Relaxed structures from a DFT study of Si on Hf's site in HfO2 (P21/c)

They can include metastable forms, forms that only their symmetry keeps from distorting, and reference structures, such as a clean host or a free molecule. Many lattices were held, and may come from another functional. Learned potentials proposed many of the starting structures, and made any amorphous part.

A supercell with the defect (47 Hf, 96 O and 1 Si atoms, charge -1, net moment 1 μB), relaxed in HSE06:
144
Lattice="-4.2489 10.3633 -5.2169 4.2489 10.3633 5.2169 11.0918 -5.1816 -5.2374" pbc="T T T"
Hf 7.743 5.395 -8.926
O 6.159 6.512 -7.961
O 6.635 3.842 -7.738
O 6.621 9.027 -7.721
O 8.485 0.875 -7.048
O 8.461 6.048 -7.042
O 3.36 6.066 -7.041
O 8.493 11.243 -7.046
Hf 5.082 4.971 -6.764
Hf 5.075 10.15 -6.759
Hf 7.323 2.384 -6.329
Hf 2.184 7.562 -6.305
Hf 7.299 7.554 -6.311
O 9.009 -1.705 -6.029
O 3.897 3.473 -6.031
O 9.03 3.475 -6.035
O -1.203 8.643 -6.033
O 8.993 8.637 -6.035
O 3.888 8.663 -6.013
O 10.838 -3.92 -5.359
O 10.848 1.248 -5.357
O 5.744 1.263 -5.362
O 0.645 11.627 -5.387
O 10.847 11.671 -5.373
O 0.629 6.436 -5.342
O 5.712 6.442 -5.347
O 5.742 11.621 -5.348
O 10.725 6.324 -5.212
O 6.218 3.935 -5.131
O 1.09 9.118 -5.106
O 6.197 9.114 -5.11
O 8.049 1.717 -4.441
O 2.929 6.913 -4.423
O 8.011 6.921 -4.421
O -2.192 12.074 -4.425
O 2.931 12.077 -4.431
O 8.05 12.084 -4.44
Hf 9.762 -2.377 -4.154
Hf 4.657 2.811 -4.16
Hf 9.761 2.814 -4.169
Hf 9.803 7.975 -4.193
Hf 4.643 13.162 -4.151
Hf 9.772 13.173 -4.166
Hf -0.484 7.997 -4.13
Hf 4.641 8.006 -4.135
Hf -0.44 13.168 -4.103
Hf 6.869 0.218 -3.718
Hf 11.993 0.211 -3.696
Hf 1.765 5.417 -3.692
Hf 6.873 5.409 -3.712
Hf 11.927 5.386 -3.719
Hf 1.708 10.601 -3.71
Hf 6.89 10.575 -3.708
Hf 11.965 10.581 -3.733
Hf 6.869 15.755 -3.704
O 8.573 -0.884 -3.421
O 3.47 4.308 -3.422
O 8.585 4.31 -3.419
O -1.68 9.447 -3.403
O 3.457 9.501 -3.382
O 8.58 9.482 -3.411
O 3.485 14.681 -3.426
O 8.577 14.668 -3.421
O 0.087 11.569 -2.87
O 5.307 1.331 -2.76
O 10.42 11.697 -2.753
O 10.414 1.342 -2.739
O 0.187 6.512 -2.73
O 5.305 6.521 -2.733
O 10.41 6.523 -2.681
O 5.309 11.692 -2.732
O 5.289 16.867 -2.72
O 0.605 14.308 -2.637
O 5.777 -1.343 -2.506
O 5.78 3.842 -2.531
O 0.681 3.856 -2.487
O 10.9 3.859 -2.52
O 0.68 9.02 -2.495
O 5.784 9.027 -2.496
O 10.905 9.027 -2.494
O 5.783 14.208 -2.498
O 12.757 6.116 -1.896
O 2.506 0.879 -1.819
O 7.613 0.871 -1.837
O 7.603 6.036 -1.806
O 2.508 6.06 -1.824
O 7.617 11.239 -1.821
O 2.512 11.292 -1.79
O 2.488 16.382 -1.795
Hf 9.336 10.136 -1.553
Hf 4.215 15.345 -1.555
Hf 4.219 -0.214 -1.538
Hf -0.905 4.969 -1.522
Hf 4.221 4.957 -1.538
Hf 9.328 4.967 -1.534
Hf 4.248 10.123 -1.53
Hf -0.859 10.212 -1.519
Hf -0.856 15.273 -1.525
Hf 1.341 2.377 -1.056
Hf 6.439 2.379 -1.111
Hf 11.561 2.362 -1.108
Hf 6.442 7.54 -1.079
Hf 1.318 7.558 -1.086
Hf 11.543 7.559 -1.098
Hf 6.443 12.733 -1.098
Hf 1.316 17.922 -1.097
Si 1.883 12.571 -0.915
O 8.166 3.449 -0.817
O 3.04 3.477 -0.79
O 13.246 3.501 -0.817
O 8.153 8.641 -0.811
O 3.042 8.655 -0.805
O 3.104 13.715 -0.836
O 4.865 6.427 -0.121
O 9.977 6.436 -0.105
O 4.884 11.612 -0.115
O 0.225 3.923 0.116
O 5.376 3.914 0.054
O 10.462 3.927 0.101
O 0.273 9.061 0.113
O 5.354 9.104 0.105
O 10.455 9.106 0.102
O 5.335 14.294 0.119
O 0.234 19.481 0.101
O 0.138 14.39 0.168
O 2.119 12.044 0.682
O 2.08 6.882 0.789
O 7.17 6.916 0.805
O 12.3 6.88 0.77
O 7.18 12.091 0.788
O 2.075 17.248 0.779
Hf 3.776 7.994 1.083
Hf 8.885 7.981 1.07
Hf 3.858 13.189 1.136
Hf 5.969 5.359 1.523
Hf 6.014 10.578 1.521
O 2.528 4.244 1.831
O 2.6 9.496 1.8
O 7.726 9.502 1.791
O 2.611 14.644 1.79
O 4.447 6.562 2.491
O 4.452 11.714 2.494
O 4.918 9.06 2.715
Hf 3.342 10.158 3.678
